Relaxed structures: amorphous W40Te60 oxide

A learned potential made each cell by melting and quenching, and DFT then relaxed it at 0 K.

A cell of the glass, with its volume free (O72Te18W12), relaxed in r2SCAN+rVV10:
102
Lattice="11.6408 0 0 0 11.6408 0 0 0 11.6408" pbc="T T T"
W 4.561 2.607 0.024
O 0.143 10.911 0.009
O 7.846 3.022 0.296
O 3.053 3.618 0.5
O 3.109 7.633 0.458
O 5.716 1.323 0.689
O 10.163 6.575 0.663
W 4.48 9.201 0.793
O 6.193 9.714 0.911
O 1.677 1.001 1.117
O 3.505 10.587 1.135
O 7.78 0.355 1.222
O 6.837 6.015 1.323
Te 1.409 3.613 1.53
W 8.101 10.238 1.473
Te 11.386 0.167 1.655
W 7.233 2.219 1.694
O 5.475 3.396 1.676
O 1.517 5.494 1.777
O 9.866 10.518 1.782
O 8.416 8.319 1.911
O 4.234 5.623 2.11
Te 2.872 6.945 2.243
O 4.482 8.242 2.378
Te 9.666 7.108 2.549
O 11.205 8.239 2.457
O 9.013 1.984 2.565
W 6.03 5.112 2.556
O 0.811 10.528 2.669
O 7.436 3.873 2.86
O 10.869 4.073 2.992
O 2.377 3.284 3.157
O 7.464 10.37 3.262
O 6.484 1.365 3.423
O 4.672 10.953 3.61
Te 9.555 3.195 3.945
Te 0.292 9.238 4.036
O 2.364 9.152 4.034
O 6.3 6.14 4.071
O 4.922 4.185 4.346
Te 3.717 2.514 4.391
O 10.443 10.803 4.354
O 9.307 8.012 4.457
Te 6.569 11.502 4.508
O 2.524 0.625 4.727
O 10.768 1.828 4.685
O 3.183 6.288 4.672
O 0.321 6.928 4.672
W 3.281 10.638 4.728
Te 1.022 5.254 4.894
O 8.336 0.634 5.427
W 4.753 5.871 5.375
Te 10.159 0.341 5.75
O 10.96 4.489 5.71
O 2.71 3.265 5.764
O 5.036 1.571 5.945
O 7.361 9.307 5.915
O 5.297 7.492 6.014
O 4.272 10.395 6.144
W 8.853 8.202 6.19
O 1.516 10.273 6.223
O 1.593 5.503 6.724
O 9.769 6.619 6.83
O 4.421 5.037 6.873
O 9.91 9.39 6.905
O 8.934 3.986 7.347
Te 6.041 8.693 7.446
Te 10.564 5.036 7.481
O 7.548 7.476 7.457
O 6.713 2.605 7.742
W 2.531 4.063 7.724
Te 5.142 1.463 7.79
O 3.091 8.719 7.918
W 1.803 10.3 8.001
O 1.024 3.278 8.078
O 3.835 2.704 8.204
O 2.959 11.548 8.335
O 0.271 11.075 8.582
O 10.192 1.99 8.723
O 7.015 5.074 8.823
O 7.261 9.798 8.804
O 5.33 7.266 8.851
Te 7.997 3.433 8.958
O 2.823 5.061 9.113
O 9.498 11.097 9.417
Te 2.933 7.903 9.637
Te 8.86 9.267 9.599
O 1.546 9.213 9.73
W 10.782 0.766 9.826
O 9.515 4.863 9.849
O 11.635 6.694 9.781
O 0.957 1.322 10.149
Te 6.349 6.305 10.142
O 7.823 7.377 10.318
O 5.45 3.433 10.432
O 4.242 9.098 10.528
O 3.6 1.357 10.771
W 10.794 5.634 10.871
Te 2.046 0.075 11.131
O 0.279 4.357 11.309
O 8.391 9.824 11.319
O 10.16 1.294 11.387

A cell of the glass, with its volume free (O72Te18W12), relaxed in r2SCAN+rVV10:
102
Lattice="11.6207 0 0 0 11.6207 0 0 0 11.6207" pbc="T T T"
Te 5.52 10.9 0.129
O 3.575 2.842 0.267
O 5.325 5.336 0.257
O 9.352 2.313 0.392
O 0.098 6.944 0.654
O 9.977 11.34 0.846
O 6.649 7.277 0.92
O 2.101 10.041 1.036
O 1.79 5.067 1.194
W 10.641 3.305 1.31
Te 7.04 5.46 1.292
O 0.389 2.298 1.413
O 4.555 9.07 1.422
O 10.939 4.933 2.242
Te 3.079 2.932 2.287
W 3.031 9.123 2.321
O 3.884 1.148 2.375
O 1.952 7.594 2.437
O 11.367 9.589 2.406
O 4.686 3.876 2.485
O 8.134 10.463 2.464
W 0.569 6.283 2.598
W 10.109 10.739 2.575
O 8.27 6.449 2.854
O 9.701 2.903 2.991
O 10.774 0.514 3.45
O 5.639 10.973 3.403
O 11.04 7.23 3.49
O 2.972 10.367 3.559
O 4.134 8.005 3.749
O 6.706 4.469 3.864
O 1.386 5.329 3.927
Te 7.287 10.173 4.134
Te 4.349 0.54 4.205
O 5.752 1.924 4.284
O 0.701 2.516 4.35
O 3.408 2.92 4.394
O 9.565 9.806 4.361
W 5.16 3.722 4.494
Te 10.509 2.286 4.604
Te 8.06 5.945 4.631
O 4.317 5.46 4.679
O 7.821 0.261 4.79
O 6.479 7.026 4.88
O 10.716 4.232 5.28
W 4.611 7.21 5.26
O 9.023 7.475 5.399
Te 10.6 8.547 5.388
Te 0.966 4.387 5.689
O 0.119 10.529 5.868
O 2.824 7.372 5.976
O 5.416 0.099 6.245
O 5.053 8.854 6.224
O 5.578 3.772 6.291
O 2.768 10.403 6.401
O 0.57 6.159 6.461
Te 7.147 0.665 6.65
O 7.862 10.525 6.882
O 1.13 1.169 7.027
O 5 6.227 7.01
O 9.876 9.013 7.172
W 1.13 11.09 7.219
Te 4.16 9.89 7.605
O 0.2 3.675 7.682
Te 1.996 6.989 7.659
O 0.826 8.498 7.749
O 3.345 4.145 7.782
W 4.981 4.698 7.993
O 7.136 5.003 8.342
O 3.393 8.373 8.414
O 11.462 10.754 8.628
O 6.724 0.062 8.705
Te 7.263 9.826 8.698
O 2.482 11.039 8.776
O 5.58 2.916 8.885
O 9.25 7.094 8.865
Te 10.679 8.973 8.859
O 9.6 4.46 9.193
W 11.311 3.817 9.362
O 8.282 2.053 9.532
O 4.697 5.623 9.547
W 8.232 5.803 9.506
O 8.989 10.002 9.476
O 0.375 5.727 9.578
O 11.076 2.123 9.82
O 6.858 7.083 9.911
W 6.549 2.022 10.165
Te 2.848 2.259 10.304
O 1.582 3.692 10.271
O 6.422 9.725 10.605
O 5.09 0.859 10.681
O 3.931 10.232 10.745
Te 2.063 10.483 10.659
Te 9.334 0.793 10.829
O 2.471 6.938 10.843
Te 5.254 7.01 10.976
O 1.922 0.731 11.145
O 7.476 0.519 11.34
O 8.298 5.4 11.344
W 1.166 5.869 11.289
O 6.615 3.15 11.443
O 11.066 4.335 11.437

A cell of the glass, with its volume free (O72Te18W12), relaxed in r2SCAN+rVV10:
102
Lattice="11.4676 0 0 0 11.4676 0 0 0 11.4676" pbc="T T T"
W 6.799 5.692 0.016
W 10.687 8.835 0.446
O 1.119 3.222 0.671
Te 2.709 4.296 0.694
O 1.715 0.79 0.838
O 8.634 2.744 0.944
O 8.871 8.887 0.887
O 5.397 2.612 1.03
O 8.197 5.636 1.001
O 5.406 5.535 1.051
O 11.218 7.296 1.108
O 2.305 8.152 1.135
Te 3.311 9.802 1.498
O 11.363 9.986 1.53
O 1.574 5.531 1.637
O 10.809 1.281 1.9
O 4.842 8.847 1.965
W 0.778 2.17 2.329
O 2.987 2.74 2.367
O 4.5 0.235 2.544
W 4.675 1.987 2.525
O 7.061 1.211 2.606
Te 8.671 2.254 2.728
Te 1.492 7.069 2.725
O 9.043 11.153 3.061
O 0.006 3.493 3.178
O 3.359 6.737 3.204
Te 7.212 10.603 3.197
O 2.469 9.711 3.29
O 7.66 3.858 3.368
Te 5.079 7.486 3.588
O 1.414 1.259 3.81
O 7.772 8.82 3.848
O 10.501 8.648 3.895
Te 10.725 10.637 4.041
O 5.317 2.66 4.058
O 9.874 5.59 4.084
O 1.183 5.669 4.278
O 4.603 8.996 4.638
O 7.599 6.441 4.923
O 6.93 11.288 4.944
W 8.041 4.71 4.968
O 10.679 0.963 5.148
W 11.212 4.918 5.102
Te 9.047 8.245 5.195
W 2.768 9.61 5.192
O 4.956 6.401 5.259
O 3.383 1.205 5.396
O 2.121 8.066 5.543
O 1.238 10.626 5.465
O 3.668 3.912 5.591
O 9.52 10.2 5.553
Te 0.975 1.401 5.735
O 0.594 3.3 5.661
O 9.505 3.803 5.703
Te 4.676 2.325 6.041
O 6.884 4.093 6.12
Te 3.509 5.689 6.285
O 7.493 9.066 6.447
O 11.079 5.926 6.54
O 8.019 1.35 6.704
O 3.623 10.198 6.726
W 7.542 10.879 6.741
O 6.057 11.062 7.588
O 1.825 4.535 7.692
O 4.639 5.487 7.747
O 8.581 6.258 7.757
O 10.37 8.38 7.79
O 3.679 2.369 7.904
Te 9.006 2.481 7.851
O 10.494 1.316 7.955
Te 6.424 7.036 7.99
O 8.729 10.813 8.212
O 4.828 8.192 8.33
W 10.114 6.812 8.549
O 2.324 8.893 8.534
Te 4.002 9.885 8.636
O 10.491 4.703 8.849
Te 10.533 10.854 8.851
O 7.387 8.499 9.006
W 0.842 4.642 9.108
O 0.579 6.584 9.094
Te 4.426 3.192 9.403
O 2.235 0.219 9.543
O 5.707 1.834 9.601
O 8.479 1.836 9.622
O 0.823 2.84 9.577
O 6.387 6.058 9.574
O 9.539 7.311 10.171
Te 2.129 7.968 10.24
O 9.634 9.923 10.337
O 11.176 0.547 10.385
O 2.099 5.052 10.48
O 0.569 9.032 10.505
W 1.402 1.303 10.598
O 3.158 2.494 10.689
O 6.94 3.898 10.694
W 7.778 9.002 10.731
O 3.535 9.235 10.703
Te 7.177 2.045 11.042
O 6.809 10.399 11.001
O 6.775 7.677 11.455

A cell of the glass, with its volume free (O72Te18W12), relaxed in r2SCAN+rVV10:
102
Lattice="11.5455 0 0 0 11.5455 0 0 0 11.5455" pbc="T T T"
O 9.488 0.81 0.008
O 0.026 4.733 0.001
O 3.878 4.893 0.177
O 6.996 9.58 0.196
W 4.684 3.252 0.28
O 8.582 7.245 0.349
O 4.738 11.181 0.446
O 8.821 4.847 0.671
W 4.197 6.784 0.681
O 6.067 6.528 0.794
O 2.221 6.889 0.767
Te 6.619 11.471 0.784
O 9.751 9.662 0.874
O 2.162 10.036 0.855
Te 10.808 0.039 1.098
O 4.254 8.555 1.179
O 5.614 1.87 1.426
O 11.019 6.744 1.504
O 6.346 4.156 1.744
O 11.304 1.848 1.819
Te 1.581 2.468 1.763
Te 7.425 5.669 1.815
O 3.71 3.201 2.045
O 2.303 0.761 2.121
Te 1.184 6.128 2.142
O 3.984 6.183 2.607
O 5.856 10.767 2.741
Te 2.371 10.489 2.781
O 9.771 11.373 2.75
O 0.588 10.302 3.069
Te 5.321 2.724 3.2
O 7.983 9.433 3.287
Te 9.878 9.552 3.421
O 1.476 3.055 3.541
O 1.353 7.457 3.453
O 7.19 1.865 3.702
O 4.382 1.169 3.801
O 5.438 8.259 3.817
W 6.302 9.736 4.124
O 5.984 5.7 4.3
O 8.718 6.608 4.344
Te 4.201 6.395 4.49
O 7.825 4.002 4.674
O 3.398 4.667 4.751
O 0.723 5.25 4.752
O 2.515 11.219 5.038
W 1.803 3.644 5.334
Te 0.165 6.947 5.344
O 9.911 9.981 5.269
O 5.154 10.675 5.261
O 8.022 0.327 5.453
W 7.436 2.248 5.496
Te 7.607 5.734 5.489
W 3.941 0.562 5.59
O 2.925 2.265 5.725
O 0.235 2.843 5.836
O 7.269 9.295 5.825
O 5.759 1.746 5.906
O 1.615 7.474 6.366
O 8.983 2.499 6.511
O 5.378 6.601 6.703
Te 8.45 10.476 6.66
O 10.716 6.005 6.887
Te 10.714 1.636 7.025
O 6.771 3.684 6.96
O 1.969 4.452 7.021
O 4.021 0.355 7.377
O 1.003 0.972 7.795
O 6.96 11.346 7.836
O 1.82 10.064 7.986
O 3.483 7.787 8.078
O 11.356 8.289 8.118
O 8.764 7.49 8.209
O 10.997 3.037 8.325
W 5.122 6.873 8.442
W 1.734 8.316 8.361
W 10.304 6.792 8.518
O 5.525 2.099 8.639
O 9.786 0.912 8.792
W 6.617 3.648 8.78
O 3.872 5.156 8.762
O 6.095 8.251 8.816
Te 2.098 4.641 8.899
O 1.156 6.254 8.895
Te 5.55 0.218 8.959
O 6.418 5.496 8.966
O 8.215 3.151 9.178
W 1.143 0.005 9.327
O 9.831 5.321 9.636
O 11.42 10.486 9.806
Te 10.221 2.251 10.049
O 1.896 8.514 10.094
O 2.736 11.348 10.192
O 0.495 1.466 10.406
O 10.649 7.434 10.431
O 6.757 0.596 10.498
O 4.333 7.122 10.482
O 6.052 3.567 10.678
O 3.595 2.314 10.88
Te 8.692 8.943 11.063
Te 3.623 9.794 11.207
W 10.236 5.877 11.458

A cell of the glass, with its volume free (O72Te18W12), relaxed in r2SCAN+rVV10:
102
Lattice="11.7276 0 0 0 11.7276 0 0 0 11.7276" pbc="T T T"
Te 0.323 8.961 0.05
O 1.762 7.431 0.101
O 2.223 9.773 0.08
O 8.974 3.648 0.241
W 8.324 0.124 0.438
O 3.969 0.452 0.478
O 11.437 4.897 0.503
O 10.968 7.386 0.614
Te 10.738 3.157 0.93
W 3.512 8.587 0.857
O 4.845 9.81 1.031
O 4.095 6.913 1.393
O 1.64 2.932 1.613
W 10.624 6.097 1.911
O 9.119 10.284 1.883
O 6.356 0.203 1.962
O 8.643 1.208 2.018
O 0.387 9.239 1.97
O 6.2 5.663 2.059
Te 4.411 11.49 2.226
O 9.007 6.599 2.265
O 6.748 3.035 2.495
O 10.205 4.3 2.477
O 2.918 8.925 2.534
O 3.715 4.647 2.636
O 2.119 11.591 2.613
O 4.124 1.729 2.778
W 2.848 3.041 2.887
Te 7.349 4.697 3.215
Te 4.639 6.265 3.175
O 11.669 6.502 3.345
Te 7.311 1.335 3.365
Te 1.281 10.146 3.413
O 11.247 11.147 3.514
W 9.613 10.264 3.561
O 8.237 8.984 4.136
O 8.854 2.492 4.199
O 10.711 8.732 4.17
O 8.653 11.559 4.312
O 2.078 2.966 4.425
O 5.776 4.779 4.403
O 2.862 6.326 4.487
O 7.226 6.715 5.077
W 11.145 7.17 5.135
O 4.529 11.287 5.187
O 5.817 8.87 5.34
O 7.914 4.278 5.67
O 11.316 5.351 5.747
O 3.309 8.797 5.691
Te 7.623 8.412 5.792
O 0.956 11.428 5.92
W 9.013 2.644 6.008
O 10.54 1.572 6.137
O 9.669 7.346 6.122
O 0.694 7.848 6.133
Te 3.017 7.013 6.219
W 6.504 5.352 6.374
O 4.858 6.304 6.42
W 4.733 10.042 6.436
Te 2.807 0.942 6.507
O 10.083 10.664 6.562
O 7.764 1.673 6.667
W 11.338 0.059 7.06
O 5.863 3.862 7.244
O 4.046 2.198 7.296
O 6.187 10.525 7.318
O 9.645 3.793 7.39
O 3.418 11.155 7.515
Te 10.927 5.109 7.746
O 7.306 6.19 7.667
O 1.426 1.334 7.762
O 4.382 8.599 7.984
O 0.433 3.818 8.196
Te 5.585 2.415 8.465
Te 10.846 8.867 8.463
O 0.138 10.487 8.45
O 10.893 1.156 8.639
O 2.889 6.696 9.15
O 7.542 3.326 9.297
Te 5.016 7.448 9.31
W 0.55 2.093 9.476
O 6.749 8.461 9.473
O 9.429 9.392 9.538
O 4.825 3.813 9.609
O 9.711 5.295 9.583
Te 7.355 10.229 9.552
O 0.233 8.042 9.767
O 4.054 1.47 9.881
O 2.098 3.328 9.88
O 5.519 10.971 9.994
W 8.339 4.461 10.394
Te 1.724 6.024 10.415
Te 3.752 11.399 10.412
O 1.321 0.893 10.474
O 11.158 2.902 10.64
O 4.283 8.32 10.784
O 7.174 5.63 10.866
Te 3.602 3.262 10.996
O 7.37 1.165 11.164
O 3.143 5.143 11.367
O 7.686 10.194 11.436
O 9.905 0.312 11.507

A cell of the glass, with its volume free (O72Te18W12), relaxed in r2SCAN+rVV10:
102
Lattice="11.6985 0 0 0 11.6985 0 0 0 11.6985" pbc="T T T"
O 6.178 7.798 0.025
O 7.352 3.427 0.061
O 4.836 2.399 0.294
O 8.283 10.297 0.496
O 3.689 8.954 0.557
O 3.373 0.017 0.794
Te 1.186 2.24 0.841
W 6.409 2.07 0.916
O 3.201 6.003 0.935
O 10.982 2.479 1.134
O 8.477 7.16 1.29
O 1.707 3.886 1.415
O 1.412 10.346 1.445
O 8.443 1.38 1.566
O 6.13 0.15 1.757
W 1.301 5.944 1.792
Te 11.552 9.347 1.987
O 1.092 7.729 2.184
Te 7.807 10.832 2.242
O 10.563 11.18 2.192
Te 9.507 2.722 2.306
O 11.352 5.431 2.332
O 6.618 9.325 2.398
Te 4.205 11.171 2.452
O 6.398 2.732 2.587
O 0.893 1.073 3.11
O 3.929 1.224 3.064
Te 7.455 7.592 3.093
O 8.977 8.835 3.31
O 2.278 5.665 3.379
O 4.205 3.819 3.633
W 11.309 0.143 3.814
O 10.025 1.583 3.765
O 0.231 9.918 3.766
O 8.776 6.218 3.957
O 2.858 10.608 4.088
O 10.379 4.145 4.349
Te 10.612 6.095 4.346
Te 5.025 2.338 4.393
O 4.924 6.446 4.54
Te 3.496 5.341 4.822
O 9.545 10.884 4.834
O 7.305 8.41 5.031
O 5.3 11.007 4.96
W 8.956 9.266 5.333
O 0.294 0.149 5.582
O 2.288 7.018 5.648
O 10.3 8.187 5.614
W 3.76 10.509 5.651
O 3.652 2.236 5.837
O 5.956 3.724 5.925
O 1.139 4.188 5.95
Te 10.409 3.736 6.307
O 10.544 5.64 6.3
O 1.831 9.678 6.341
O 4.256 8.886 6.356
O 7.566 1.555 6.492
O 8.572 4.063 6.697
Te 6.151 6.536 6.912
Te 0.21 10.36 6.921
O 3.539 0.024 6.999
O 8.45 9.619 7.105
W 7.066 3.035 7.197
Te 2.794 7.706 7.276
O 4.34 6.486 7.491
O 1.491 2.127 7.744
W 1.44 4.236 7.672
W 3.631 1.865 7.756
O 5.387 2.114 8.01
O 3.249 3.706 8.141
O 6.463 5.087 8.139
O 1.787 5.934 8.137
O 6.696 7.89 8.131
O 0.178 8.538 8.239
Te 6.846 9.953 8.153
O 11.451 4.055 8.273
O 1.043 11.2 8.405
O 7.971 11.616 8.701
O 10.9 1.397 8.835
O 7.576 3.116 9.084
O 3.091 1.105 9.306
W 0.823 1.222 9.317
O 4.653 9.104 9.632
W 11.113 8.612 9.869
O 7.282 9.634 9.936
O 9.897 9.893 9.909
Te 6.515 4.336 10.141
O 10.286 7.132 10.312
O 2.719 7.386 10.275
O 7.775 5.714 10.534
O 4.735 6.084 10.53
W 8.306 11.434 10.52
O 1.033 2.663 10.602
Te 2.773 5.555 10.847
O 0.92 0.144 10.936
O 9.68 0.672 10.882
W 4.481 7.99 10.947
O 6.956 0.773 11.135
Te 8.016 7.523 11.205
O 0.62 9.013 11.155
Te 2.244 10.46 11.411
O 0.929 5.979 11.664
